Relaxed structures: amorphous Si48Al47P5 oxide

A learned potential made each cell by melting and quenching, and DFT then relaxed it at 0 K.

A cell of the glass, with its volume free (Al16O63P2Si17), relaxed in r2SCAN+rVV10:
98
Lattice="10.7989 0 0 0 10.7989 0 0 0 10.7989" pbc="T T T"
O 9.784 10.543 0.028
Al 3.978 10.134 0.561
O 10.041 2.601 0.77
O 5.354 0.325 0.909
Al 9.084 1.127 0.927
Si 5.15 3.609 1.179
O 5.4 5.21 1.35
O 9.46 7.937 1.355
O 3.747 3.272 1.859
O 3.276 9.725 2.028
O 6.352 2.874 2.053
O 0.998 8.474 2.184
O 8.739 0.619 2.525
Si 10.328 8.028 2.705
Si 1.93 9.625 2.824
O 1.182 0.297 2.922
Al 5.14 5.8 2.927
O 7.213 9.41 3.098
O 5.289 7.477 3.226
O 7.745 6.752 3.252
Al 3.458 3.397 3.568
Si 8.544 10.265 3.606
Si 6.296 2.964 3.66
O 10.386 6.77 3.747
Si 6.726 8 3.653
O 9.774 9.229 3.659
O 1.896 2.8 3.826
O 6.541 4.676 3.907
O 3.883 5.16 3.974
Si 1.192 1.413 4.107
O 9.149 4.225 4.059
Si 8.015 5.404 4.114
O 4.891 2.641 4.321
O 2.243 9.133 4.334
O 10.404 1.825 4.361
O 7.577 2.277 4.351
Si 9.121 2.708 4.721
O 8.328 10.664 5.156
O 6.727 8.156 5.321
O 2.017 0.693 5.356
Al 10.174 6.48 5.431
O 8.327 6.011 5.614
Si 2.708 10.028 5.585
Al 3.789 5.646 5.687
O 4.304 9.746 5.8
O 0.386 5.201 6.031
O 2.757 4.267 6.122
O 2.784 6.962 6.156
O 8.969 2.436 6.372
Al 5.882 9.36 6.367
O 5.398 5.983 6.48
Al 8.137 0.784 6.569
Al 7.039 6.87 6.639
O 9.951 7.708 6.667
O 6.351 0.316 6.796
O 0.82 2.877 6.767
P 1.379 4.296 6.778
O 1.925 9.378 6.881
Si 2.456 7.937 7.353
Al 10.357 2.096 7.688
O 3.612 0.508 7.767
O 6.511 8.357 7.754
O 9.296 0.581 7.91
Si 5.198 0.886 7.874
O 5.289 2.484 7.951
O 7.332 5.686 8.098
O 1.518 4.769 8.205
Al 5.555 5.551 8.215
Si 10.422 7.618 8.173
O 1.234 7.401 8.33
O 3.66 8.049 8.398
O 4.152 4.654 8.545
O 0.896 0.797 8.607
Si 2.52 0.848 8.989
O 10.089 6.259 9.007
O 10.051 3.054 9.104
Si 4.319 3.185 9.103
O 9.97 8.875 9.089
O 5.742 0.212 9.212
Al 10.302 10.616 9.159
O 2.921 2.4 9.313
Al 8.42 5.858 9.51
Al 1.204 5.771 9.583
O 5.372 6.657 9.569
Al 6.39 8.232 9.65
Si 3.902 7.373 9.871
O 7.917 7.405 10.081
O 2.769 10.656 10.202
O 5.235 3.167 10.43
O 2.637 6.53 10.352
P 10.042 3.689 10.505
O 7.257 9.604 10.536
Si 6.533 0.311 10.649
O 8.735 4.518 10.576
O 4.679 8.616 10.633
O 7.669 1.405 10.748
O 0.456 4.605 10.705
Al 8.907 8.821 10.778

A cell of the glass, with its volume free (Al18O66P2Si17), relaxed in r2SCAN+rVV10:
103
Lattice="10.8721 0 0 0 10.8721 0 0 0 10.8721" pbc="T T T"
Si 0.533 2.657 0.328
O 1.861 6.36 0.335
O 4.853 1.989 0.389
Si 3.974 8.954 0.394
O 10.554 10.135 0.434
Al 4.618 3.742 0.504
O 3.475 10.438 0.634
Si 7.281 5.188 0.736
Si 6.643 9.881 0.769
O 0.477 4.195 0.906
O 3.064 4.149 1.052
O 7.554 6.754 1.061
O 5.723 4.869 1.283
Si 1.782 5.073 1.285
Al 4.257 0.81 1.527
O 1.083 1.727 1.504
O 9.814 7.941 1.646
O 8.176 1.674 1.674
O 8.207 4.296 1.726
O 4.08 8.001 1.709
Si 10.74 9.322 1.847
O 5.832 10.84 1.871
O 7.503 9.195 2.008
Si 8.327 7.703 2.111
O 1.331 8.686 2.135
Si 7.86 2.93 2.641
O 3.384 1.511 2.787
O 1.805 5.736 2.834
Si 1.817 1.806 3.012
O 6.278 3.04 2.976
Al 5.548 4.614 3.25
O 10.194 10.03 3.206
Si 4.462 7.818 3.272
O 5.422 6.474 3.414
Al 1.575 7.559 3.426
Al 6.569 10.135 3.367
O 1.59 3.333 3.558
O 8.081 7.381 3.641
O 3.978 4.368 3.888
O 5.545 8.861 3.898
O 8.713 3.045 4.021
Si 2.422 4.619 4.045
O 1.192 0.844 4.077
O 3.144 7.718 4.134
O 6.984 0.433 4.511
Al 6.738 6.855 4.55
O 0.296 7.714 4.578
Al 0.083 10.582 4.709
O 6.801 5.009 4.775
O 9.559 5.679 4.994
Al 8.602 4.315 5.165
O 2.036 5.29 5.423
Si 10.229 6.98 5.615
O 9.8 0.26 5.894
Si 6.426 1.037 5.875
O 6.001 2.571 5.973
O 1.2 9.877 6.06
O 6.736 7.474 6.169
O 5.098 0.209 6.334
Al 6.33 4.196 6.321
O 9.133 8.092 6.297
O 8.014 4.255 6.899
O 0.132 6.417 6.94
O 7.54 0.734 7.091
Al 1.617 5.232 7.09
Si 9.233 0.817 7.242
O 1.724 1.202 7.185
P 7.833 7.875 7.157
P 1.663 10.551 7.325
O 0.895 3.691 7.488
O 5.585 5.176 7.502
O 9.618 2.26 7.732
O 3.145 10.075 7.653
Si 4.374 0.244 7.761
O 3.169 4.249 7.806
O 7.376 9.072 7.94
Al 2.273 2.643 8.1
O 8.154 6.731 8.105
O 3.919 1.723 8.375
Al 8.193 5.037 8.524
Si 4.475 4.82 8.575
O 0.907 10.194 8.58
Al 10.584 3.261 8.732
O 1.662 6.319 8.677
Al 10.684 6.56 8.693
O 9.223 10.754 8.653
Al 7.346 10.7 8.775
O 5.528 0.064 8.914
O 9.924 4.929 8.989
O 10.259 8.011 9.408
O 7.203 1.817 9.572
Al 5.424 1.886 9.567
O 5.001 3.688 9.616
O 4.065 6.01 9.586
Al 10.444 9.692 9.608
O 1.318 2.696 9.722
Si 2.663 6.774 9.876
O 7.394 4.852 10.053
O 3.093 8.307 10.073
O 9.935 2.353 10.487
O 7.692 10.551 10.632
Al 8.393 1.491 10.845
O 5.592 8.988 10.839

A cell of the glass, with its volume free (Al17O64PSi18), relaxed in r2SCAN+rVV10:
100
Lattice="11.3199 0 0 0 11.3199 0 0 0 11.3199" pbc="T T T"
O 7.776 0.26 0.022
O 9.583 2.192 0.047
O 11.074 4.408 0.013
Al 5.262 3.003 0.055
O 4.644 4.562 0.051
O 2.348 1.265 0.328
O 7.093 2.943 0.411
O 4.495 7.062 0.677
Al 7.942 4.505 0.843
O 6.94 8.772 0.858
Si 10.376 3.265 0.979
O 7.061 5.865 1.073
Al 6.157 7.284 1.214
O 4.562 1.978 1.297
O 10.9 7.909 1.273
P 3.249 1.273 1.517
O 9.273 4.056 1.833
O 0.149 2.496 1.859
O 3.555 11.135 1.896
O 1.605 9.344 2.275
Si 0.303 8.476 2.586
O 2.532 1.875 2.745
O 4.084 8.879 2.785
Si 2.948 9.997 2.895
Si 1.17 2.754 3.075
O 1.59 4.283 3.142
O 6.043 7.239 3.094
O 10.538 9.48 3.255
O 0.677 7.167 3.586
Si 4.544 7.614 3.61
Al 1.958 5.774 3.845
O 3.519 6.445 3.761
O 7.94 9.174 4.119
O 0.552 2.101 4.42
Si 9.488 9.187 4.432
O 2.752 10.517 4.37
Al 6.968 7.795 4.538
O 9.948 7.718 5.007
O 5.179 8.267 5.068
Si 0.186 7.033 5.343
O 1.344 5.812 5.473
O 4.827 0.83 5.665
O 7.625 6.812 5.723
O 9.894 10.227 5.67
Al 3.314 11.315 5.787
Si 0.761 1.957 6.032
O 0.844 8.345 6.016
O 7.509 0.612 6.072
O 1.963 0.943 6.389
Al 9.106 0.307 6.504
O 10.647 6.101 6.512
Si 4.656 8.449 6.629
Si 6.048 0.992 6.702
O 10.673 1.24 6.7
O 0.824 3.382 6.702
Al 9.015 6.845 6.734
Al 10.983 9.256 6.836
O 3.759 7.162 6.916
O 3.873 9.882 6.92
Al 0.658 5.033 7.117
O 6.208 2.53 7.266
O 6.029 8.381 7.493
O 9.593 8.417 7.629
O 5.72 0.124 8.038
O 0.443 10.226 8.04
O 2.074 5.556 8.127
O 8.614 5.913 8.136
O 9.32 11.095 8.216
Al 10.967 0.474 8.346
Si 3.034 6.863 8.356
Al 4.383 10.569 8.65
O 2.245 8.19 8.726
Si 6.431 2.792 8.836
O 11.268 4.771 8.924
Al 9.017 9.492 8.882
O 6.568 4.412 9.064
Si 6.153 8.4 9.131
Si 7.571 5.631 9.274
Al 1.652 9.698 9.266
O 2.816 11.11 9.295
O 7.855 2.121 9.365
O 4.175 6.429 9.422
O 2.406 3.021 9.518
O 7.375 9.467 9.453
O 4.851 9.19 9.624
O 0.389 1.117 9.669
Al 1.714 4.55 9.671
O 6.77 6.992 9.689
O 5.286 2.243 9.825
Al 2.059 1.407 9.913
Si 10.374 5.327 10.164
O 10.596 6.927 10.259
O 8.716 5.059 10.45
O 9.489 9.268 10.631
O 0.738 9.257 10.656
Si 8.077 1.778 10.947
O 2.289 5.641 10.922
Si 3.898 5.933 11.007
Si 10.83 8.338 11.036
Al 7.774 9.859 11.227

A cell of the glass, with its volume free (Al16O63P2Si17), relaxed in r2SCAN+rVV10:
98
Lattice="10.8887 0 0 0 10.8887 0 0 0 10.8887" pbc="T T T"
O 4.656 4.621 0.139
Si 4.408 10.724 0.324
O 1.201 8.56 0.41
O 6.777 6.102 0.538
O 2.212 5 0.736
Si 7.581 7.548 0.812
O 7.36 1.032 0.856
Al 7.361 4.415 1.016
Si 3.767 5.207 1.34
O 3.814 9.428 1.289
O 4.786 0.948 1.375
Si 2.117 9.382 1.418
O 3.982 6.791 1.461
O 6.456 8.475 1.542
O 8.889 4.676 1.745
O 1.379 10.842 1.672
O 8.839 7.295 1.804
Al 8.721 0.768 1.895
O 9.749 10.194 1.89
O 10.308 1.588 2.087
O 6.449 3.357 2.111
Al 4.861 8.103 2.071
Al 6.142 1.599 2.194
P 0.034 0.198 2.394
Si 8.861 5.958 2.742
O 4.028 4.509 2.771
O 2.008 8.624 2.821
O 7.59 1.012 3.303
Al 5.38 3.747 3.518
O 7.382 5.956 3.469
O 5.14 1.917 3.732
O 10.09 5.992 3.794
O 4.459 8.236 3.843
O 0.234 10.879 3.873
Si 2.81 8.486 4.193
O 2.341 7.059 4.785
O 5.566 10.293 4.903
Si 7.897 0.994 4.954
O 6.197 4.16 5.041
Si 5.085 0.914 5.057
O 2.711 9.763 5.137
O 10.865 3.955 5.171
Al 7.1 5.833 5.181
O 9.224 1.798 5.266
Si 10.148 5.411 5.319
Al 5.527 8.566 5.336
Al 10.611 0.748 5.385
O 7.245 8.077 5.422
O 8.329 10.389 5.35
O 1.216 1.73 5.598
O 10.012 8.323 5.558
O 6.53 1.573 5.786
O 3.807 1.238 5.9
O 8.661 5.533 5.928
O 5.56 6.487 5.88
Si 8.554 8.875 5.908
Al 2.271 0.309 6.124
Si 0.835 3.181 6.299
O 0.404 6.058 6.349
Si 1.849 6.73 6.278
Al 6.15 3.287 6.583
O 2.266 3.867 6.648
O 0.355 10.557 6.581
O 1.575 8.19 6.981
O 4.556 8.398 6.986
O 3.173 6.232 7.096
Al 10.81 8.932 7.056
Si 4.725 6.701 7.242
O 4.753 3.797 7.506
O 8.829 9.032 7.534
O 10.868 2.938 7.606
O 7.496 3.481 7.614
Al 3.022 8.954 7.765
O 2.663 10.626 7.777
Si 3.214 3.611 7.955
O 5.429 6.346 8.627
O 2.942 2.238 8.669
O 10.818 8.578 8.981
Si 7.65 2.941 9.103
O 2.72 4.742 9.135
Al 2.198 0.777 9.163
O 6.674 1.619 9.253
Al 10.718 2.474 9.268
O 2.701 8.19 9.277
Al 9.021 9.03 9.283
O 0.563 0.964 9.577
O 9.059 2.588 9.721
Si 1.221 7.918 9.823
O 8.418 10.549 9.826
O 0.941 6.294 9.909
Al 5.805 5.415 10.028
O 7.041 4.083 10.14
Si 7.069 0.382 10.212
O 0.592 3.843 10.161
P 1.621 4.914 10.202
O 8.139 7.94 10.257
O 5.722 10.339 10.331
O 3.05 10.886 10.44

A cell of the glass, with its volume free (Al16O63P2Si17), relaxed in r2SCAN+rVV10:
98
Lattice="11.0541 0 0 0 11.0541 0 0 0 11.0541" pbc="T T T"
O 5.422 2.492 0.035
Al 4.914 4.179 0.121
Al 9.37 1.426 0.367
O 9.153 10.701 0.446
P 6.305 1.329 0.464
O 0.756 5.594 0.657
O 7.701 1.909 0.801
O 3.227 4.588 0.774
O 9.942 8.085 0.95
O 5.998 5.137 1.033
O 1.535 8.086 1.183
Si 7.458 5.679 1.291
Al 1.862 9.852 1.347
O 2.233 0.626 1.355
Al 0.843 1.773 1.45
Si 9.748 9.64 1.54
O 5.497 0.675 1.608
Al 0.258 6.963 1.631
O 10.065 2.236 1.85
O 8.447 4.482 1.795
O 0.155 10.244 1.909
Al 3.83 0.473 2.174
O 1.456 3.187 2.168
Si 2.774 4.041 2.288
O 7.476 6.991 2.252
O 3.493 9.752 2.29
O 4.055 3.101 2.617
O 8.572 9.445 2.632
Si 9.106 3.308 2.735
Si 7.402 8.397 3.043
O 5.962 9.124 3.022
O 10.696 6.625 3.166
O 4.069 7.367 3.194
O 2.706 5.289 3.258
Si 4.383 8.913 3.436
O 8.087 2.338 3.518
O 3.597 0.919 3.826
O 9.965 4.125 3.809
Si 4.161 2.375 4.096
Si 3.864 6.065 4.125
O 5.241 5.245 4.254
Si 10.477 5.562 4.346
O 5.666 2.363 4.548
O 7.736 8.058 4.589
Si 7.246 2.25 4.908
O 4.014 9.356 4.92
O 3.263 3.25 5.142
O 0.682 5.258 5.228
O 9.324 6.269 5.338
O 7.434 0.835 5.633
Al 6.196 4.815 5.627
O 3.273 6.381 5.589
O 7.454 3.623 5.728
P 8.152 7.162 5.758
O 6.989 6.283 6.149
Al 1.716 6.108 6.28
Al 4.268 9.57 6.614
Si 3.477 3.64 6.686
Al 6.607 10.902 6.761
O 4.832 0.266 6.92
O 4.984 4.281 6.886
O 8.538 8.102 6.873
O 5.981 9.153 6.869
O 0.876 7.303 7.137
O 2.18 4.493 7.266
O 3.305 2.317 7.578
O 2.987 9.522 7.829
Si 4.438 1.299 8.139
Al 7.3 8.666 8.108
O 7.582 10.507 8.114
O 0.392 2.438 8.261
O 10.988 5.012 8.344
Al 10.811 6.727 8.27
O 5.792 2.096 8.396
Si 1.04 3.916 8.423
Al 5.784 3.845 8.51
O 9.132 6.601 8.842
O 6.603 7.187 8.807
O 0.956 0.007 8.866
O 7.328 4.55 8.855
Si 2.474 10.435 9.047
Si 7.634 6.055 9.242
O 3.625 0.514 9.317
Si 11.046 1.242 9.273
O 9.408 1.02 9.484
O 4.617 4.508 9.547
O 0.054 7.737 9.743
O 8.361 8.944 9.733
Al 8.165 10.698 9.757
O 1.772 3.911 9.864
O 2.555 6.513 10.024
Al 9.384 7.677 10.332
Al 1.664 7.919 10.442
O 6.612 0.264 10.464
O 2.292 9.587 10.462
Si 2.04 5.209 10.792
O 0.157 1.63 10.877
O 8.085 6.274 10.907
